Relaxed surfaces of Rb3As (P63/mmc)

Miller indices refer to the conventional cell with roughly a = 6.1 Å, c = 10.7 Å. A slab's termination, or an adsorbate's site, needn't be the most stable one. Unless it was free, the lattice is the bulk crystal's, which may come from another functional.

A (10-10) slab with N added as an adsorbate (4 As, 1 N and 12 Rb atoms, net moment 1.3 μB), relaxed in r2SCAN with the first 12 atoms held:
17
Lattice="6.0827 0 0 0 10.7338 0 0 0 26.4356" pbc="T T F"
Rb 0 2.683 6.739
Rb 3.041 6.16 8.271
Rb 3.041 9.941 8.271
As 3.041 2.683 8.669
As 0 8.05 9.935
Rb 0 0.843 10.231
Rb 0 4.524 10.231
Rb 3.041 8.05 11.757
Rb 3.041 2.683 12.179
Rb 0 6.21 13.704
Rb 0 9.891 13.704
As 0 2.683 14.001
As 3.041 8.577 15.194
N 0 1.469 15.293
Rb 3.042 1.325 15.688
Rb 3.035 5.823 16.92
Rb 0 9.661 17.069

A (10-10) slab with N added as an adsorbate (4 As, 1 N and 12 Rb atoms, net moment 1.3 μB), relaxed in r2SCAN with the first 12 atoms held:
17
Lattice="6.0827 0 0 0 10.7338 0 0 0 26.4356" pbc="T T F"
Rb 0 2.683 6.739
Rb 3.041 6.16 8.271
Rb 3.041 9.941 8.271
As 3.041 2.683 8.669
As 0 8.05 9.935
Rb 0 0.843 10.231
Rb 0 4.524 10.231
Rb 3.041 8.05 11.757
Rb 3.041 2.683 12.179
Rb 0 6.21 13.704
Rb 0 9.891 13.704
As 0 2.683 14.001
As 3.045 7.992 15.278
Rb 3.045 0.861 15.688
Rb 3.046 4.516 15.838
N 3.039 7.112 16.845
Rb 0.007 7.493 17.319

A (10-10) slab with N added as an adsorbate (4 As, 1 N and 12 Rb atoms, net moment 1.3 μB), relaxed in r2SCAN with the first 12 atoms held:
17
Lattice="6.0827 0 0 0 10.7338 0 0 0 26.4356" pbc="T T F"
Rb 0 2.683 6.739
Rb 3.041 6.16 8.271
Rb 3.041 9.941 8.271
As 3.041 2.683 8.669
As 0 8.05 9.935
Rb 0 0.843 10.231
Rb 0 4.524 10.231
Rb 3.041 8.05 11.757
Rb 3.041 2.683 12.179
Rb 0 6.21 13.704
Rb 0 9.891 13.704
As 0 2.683 14.001
N 1.431 3.649 14.346
As 2.971 8.508 15.24
Rb 2.815 1.245 15.853
Rb 2.915 5.199 16.175
Rb 5.944 8.61 17.329

A (10-10) slab with N added as an adsorbate (4 As, 1 N and 12 Rb atoms, net moment 1.3 μB), relaxed in r2SCAN with the first 12 atoms held:
17
Lattice="6.0827 0 0 0 10.7338 0 0 0 26.4356" pbc="T T F"
Rb 0 2.683 6.739
Rb 3.041 6.16 8.271
Rb 3.041 9.941 8.271
As 3.041 2.683 8.669
As 0 8.05 9.935
Rb 0 0.843 10.231
Rb 0 4.524 10.231
Rb 3.041 8.05 11.757
Rb 3.041 2.683 12.179
Rb 0 6.21 13.704
Rb 0 9.891 13.704
As 0 2.683 14.001
N 4.224 8.428 15
As 2.68 7.632 15.351
Rb 2.909 4.081 15.718
Rb 3.256 0.345 15.773
Rb 5.652 7.866 17.373

A (10-10) slab (4 As and 12 Rb atoms), relaxed in r2SCAN with the first 12 atoms held:
16
Lattice="6.0827 0 0 0 10.7338 0 0 0 26.4356" pbc="T T F"
Rb 0 2.683 6.739
Rb 3.041 6.16 8.271
Rb 3.041 9.941 8.271
As 3.041 2.683 8.669
As 0 8.05 9.935
Rb 0 0.843 10.231
Rb 0 4.524 10.231
Rb 3.041 8.05 11.757
Rb 3.041 2.683 12.179
Rb 0 6.21 13.704
Rb 0 9.891 13.704
As 0 2.683 14.001
As 3.046 8.052 15.261
Rb 3.047 0.793 15.658
Rb 3.044 4.576 15.654
Rb 0.005 8.047 17.192
